Relaxed point defects in MgPSe3 (R-3)

Each is one defect in a periodic cell, named by the atoms that it adds and removes. Nearby atoms may have rearranged, and its site needn't be the most stable one. Unless it was free, the lattice is the bulk crystal's, which may come from another functional.

One Se vacancy (Mg10P10Se29), loosely relaxed in r2SCAN+rVV10:
49
Lattice="0 -7.3829 -6.7446 9.5907 -5.5372 0 -3.1969 -9.2287 6.7446" pbc="T T T"
Se 4.19 -11.079 -5.159
Se 7.486 -12.9 -5.067
Se 1.101 -9.265 -5.148
P 6.411 -14.742 -4.488
P 3.205 -9.223 -4.514
Mg 6.243 -11.064 -3.525
Mg 0.092 -7.499 -3.493
Mg 3.182 -12.919 -3.361
Mg 0.005 -11.084 -3.384
P 6.426 -14.714 -2.274
P 3.2 -9.238 -2.292
P -0.099 -3.874 -2.155
Se 5.362 -16.533 -1.654
Se 2.125 -14.774 -1.67
Se 5.405 -12.854 -1.681
Se 2.134 -11.052 -1.674
Se -1.04 -9.152 -1.685
Se 5.321 -9.24 -1.695
Se 2.159 -7.395 -1.683
Se 8.548 -7.427 -1.659
Se 5.342 -5.497 -1.673
Se 2.095 -3.731 -1.683
Se -1.044 -12.918 -1.649
Se 1.074 -16.63 1.65
Se 4.257 -14.734 1.641
Se 1.045 -5.574 1.639
Se 4.28 -18.452 1.712
Se -2.156 -14.758 1.697
Se 1.092 -12.882 1.654
Se 7.468 -12.906 1.677
Se -2.154 -11.139 1.704
Se 4.276 -11.077 1.66
Se 1.041 -9.226 1.672
Se 7.463 -9.192 1.653
Se 4.297 -7.337 1.66
P 3.204 -12.907 2.255
P -0.01 -7.396 2.271
P 6.383 -18.481 2.41
Mg 3.239 -16.586 3.398
Mg 6.394 -14.807 3.383
Mg 0.006 -14.729 3.36
Mg -0.035 -11.092 3.42
Mg 6.397 -11.065 3.392
Mg 3.202 -9.226 3.355
P 3.208 -12.902 4.473
P 0.002 -7.375 4.486
Se 5.321 -12.921 5.073
Se 2.163 -11.071 5.085
Se -1.066 -9.191 5.108

One Se vacancy (Mg10P10Se29, charge -1, atomic moments summing to 0.6 μB), loosely relaxed in r2SCAN+rVV10:
49
Lattice="0 -7.3829 -6.7446 9.5907 -5.5372 0 -3.1969 -9.2287 6.7446" pbc="T T T"
Se 7.488 -12.894 -5.084
Se 4.181 -11.035 -5.082
Se 1.151 -9.265 -5.069
P 6.416 -14.744 -4.504
P 3.217 -9.214 -4.28
Mg 6.279 -11.052 -3.541
Mg 0.09 -7.464 -3.522
Mg 3.184 -12.896 -3.368
Mg 0.032 -11.065 -3.364
Mg 6.443 -7.401 -3.309
Mg 3.162 -5.515 -3.346
P 6.421 -14.73 -2.29
P -0.07 -3.828 -2.206
P 3.215 -9.217 -2.018
Se 5.354 -16.561 -1.694
Se 2.127 -14.794 -1.698
Se -1.062 -12.938 -1.684
Se 5.392 -12.887 -1.697
Se 2.093 -11.141 -1.676
Se 5.554 -9.34 -1.728
Se -1.056 -9.155 -1.699
Se 8.608 -7.368 -1.702
Se 1.951 -7.237 -1.724
Se 5.342 -5.497 -1.656
Se 2.117 -3.642 -1.727
Se 4.305 -18.425 1.643
Se -2.141 -14.723 1.624
Se 4.247 -14.747 1.634
Se 7.475 -12.9 1.639
Se -2.136 -11.109 1.648
Se 4.265 -11.089 1.632
Se 1.058 -9.213 1.628
Se 7.489 -9.182 1.643
Se 4.301 -7.342 1.633
Se 1.041 -5.558 1.621
Se 1.085 -12.905 1.651
Se 1.07 -16.641 1.759
P 3.195 -12.922 2.241
P 0 -7.384 2.235
P 6.398 -18.457 2.346
Mg 6.409 -14.796 3.335
Mg 6.398 -11.063 3.347
Mg 3.206 -9.23 3.325
Mg -0.024 -11.071 3.361
P 3.203 -12.914 4.46
P 0.007 -7.376 4.452
Se 5.324 -12.918 5.038
Se 2.164 -11.072 5.058
Se -1.056 -9.193 5.066

One interstitial H atom (HMg10P10Se30, charge +1), loosely relaxed in r2SCAN+rVV10:
51
Lattice="0 -7.3829 -6.7446 9.5907 -5.5372 0 -3.1969 -9.2287 6.7446" pbc="T T T"
Se 4.179 -11.094 -5.176
Se 7.461 -12.936 -5.052
Se 1.063 -9.236 -5.118
P 6.377 -14.771 -4.486
P 3.179 -9.245 -4.521
Mg 6.198 -11.154 -3.477
Mg 3.195 -12.94 -3.405
Mg -0.034 -11.08 -3.408
Mg 0.029 -7.47 -3.38
Mg 6.378 -7.385 -3.336
P 6.373 -14.78 -2.27
P 3.192 -9.275 -2.302
P 0.092 -3.598 -2.216
Se 5.312 -16.599 -1.662
Se 2.105 -14.78 -1.736
Se -1.063 -12.942 -1.692
Se 5.323 -12.942 -1.664
Se 2.111 -11.094 -1.715
Se 5.305 -9.301 -1.698
Se -1.1 -9.25 -1.663
Se 2.166 -7.439 -1.677
Se 8.617 -11.043 -1.579
Se 8.552 -7.381 -1.595
Se 5.339 -5.522 -1.636
Se 2.178 -3.709 -1.614
H -0.175 -5.604 -0.27
Se 1.072 -16.663 1.639
Se 7.424 -12.939 1.628
Se 4.249 -11.128 1.638
Se 1.033 -9.25 1.613
Se 7.419 -9.218 1.646
Se 4.273 -7.38 1.628
Se 0.985 -5.602 1.57
Se -2.144 -14.779 1.71
Se 4.229 -14.786 1.665
Se 1.072 -12.929 1.672
Se -2.144 -11.132 1.681
Se 4.278 -18.498 1.772
P -0.057 -7.449 2.222
P 6.406 -18.489 2.316
P 3.187 -12.947 2.268
Mg 3.197 -9.255 3.328
Mg 0.04 -14.798 3.358
Mg 6.375 -14.772 3.36
Mg 0.029 -11.073 3.383
Mg 6.365 -11.085 3.377
P -0.015 -7.386 4.439
P 3.204 -12.923 4.485
Se 5.316 -12.941 5.086
Se 2.162 -11.087 5.093
Se -1.068 -9.206 5.064

One interstitial H atom (HMg10P10Se30, charge -1), loosely relaxed in r2SCAN+rVV10:
51
Lattice="0 -7.3829 -6.7446 9.5907 -5.5372 0 -3.1969 -9.2287 6.7446" pbc="T T T"
Se 7.449 -12.946 -5.133
Se 4.262 -11.059 -5.098
Se 1.086 -9.212 -5.099
P 3.203 -9.23 -4.5
Mg 3.204 -12.913 -3.396
Mg 0.006 -11.08 -3.424
Mg 6.434 -11.054 -3.416
Mg 0 -7.337 -3.399
P 6.394 -14.77 -2.309
P 3.204 -9.22 -2.283
Se 5.334 -16.596 -1.699
Se 2.123 -14.779 -1.709
Se -1.046 -12.927 -1.686
Se 5.336 -12.947 -1.698
Se 8.459 -11.175 -1.687
Se 2.133 -11.055 -1.698
Se -1.084 -9.265 -1.715
Se 5.312 -9.246 -1.685
Se 2.146 -7.4 -1.677
Se 8.469 -7.273 -1.687
Se 5.334 -5.506 -1.733
P 0.01 -3.688 -1.713
Se 2.266 -3.709 -1.714
H 0.008 -3.696 -0.308
Se 1.074 -16.642 1.637
Se 4.254 -14.74 1.586
Se 1.09 -12.888 1.593
Se 4.274 -11.092 1.611
Se 1.047 -9.216 1.633
Se 7.439 -9.219 1.621
Se 4.273 -7.372 1.625
Se 1.068 -5.573 1.632
Se 4.32 -18.449 1.714
Se -2.171 -14.72 1.7
Se 7.469 -12.918 1.653
Se -2.151 -11.131 1.713
P 3.197 -12.92 2.197
P -0.009 -7.392 2.244
P 6.391 -7.379 2.219
P 6.393 -18.462 2.549
Mg 3.235 -16.628 3.336
Mg -0.03 -14.752 3.297
Mg 6.398 -14.813 3.33
Mg -0.034 -11.086 3.347
Mg 3.206 -9.239 3.317
Mg 6.393 -11.077 3.35
P 3.204 -12.914 4.416
P 0.001 -7.382 4.461
Se 5.315 -12.918 5.025
Se 2.168 -11.078 5.035
Se -1.055 -9.196 5.079

One interstitial H atom (HMg10P10Se30, atomic moments summing to 0.6 μB), loosely relaxed in r2SCAN+rVV10:
51
Lattice="0 -7.3829 -6.7446 9.5907 -5.5372 0 -3.1969 -9.2287 6.7446" pbc="T T T"
Se 7.462 -12.941 -5.111
Se 4.251 -11.077 -5.111
Se 1.086 -9.212 -5.091
P 3.21 -9.241 -4.518
Mg 3.208 -12.922 -3.367
Mg 0.006 -11.081 -3.392
Mg 6.4 -11.066 -3.428
Mg 0.01 -7.364 -3.403
P 6.396 -14.758 -2.288
P 3.209 -9.222 -2.301
Se 5.331 -16.586 -1.69
Se 2.112 -14.796 -1.697
Se -1.05 -12.938 -1.675
Se 5.346 -12.93 -1.677
Se 8.488 -11.127 -1.701
Se 2.145 -11.044 -1.683
Se -1.081 -9.248 -1.69
Se 5.325 -9.236 -1.707
Se 2.16 -7.385 -1.708
Se 8.493 -7.314 -1.7
Se 5.322 -5.508 -1.72
Se 2.219 -3.722 -1.729
P 0.014 -3.686 -1.455
H 0.022 -3.687 -0.071
Se 4.288 -18.448 1.634
Se 1.074 -16.653 1.6
Se -2.157 -14.753 1.611
Se 4.246 -14.752 1.605
Se 1.084 -12.896 1.606
Se 7.471 -12.897 1.635
Se -2.131 -11.104 1.631
Se 4.272 -11.095 1.616
Se 1.048 -9.209 1.615
Se 4.278 -7.362 1.633
Se 7.433 -9.217 1.653
Se 1.083 -5.57 1.659
P 3.197 -12.918 2.21
P -0.009 -7.389 2.237
P 6.389 -7.373 2.241
P 6.396 -18.464 2.271
Mg 3.201 -16.619 3.323
Mg -0.005 -14.78 3.267
Mg 6.404 -14.778 3.302
Mg -0.01 -11.066 3.332
Mg 3.204 -9.233 3.313
Mg 6.386 -11.079 3.368
P 3.195 -12.915 4.428
P -0.004 -7.387 4.453
Se 5.307 -12.94 5.035
Se 2.157 -11.08 5.037
Se -1.075 -9.211 5.05
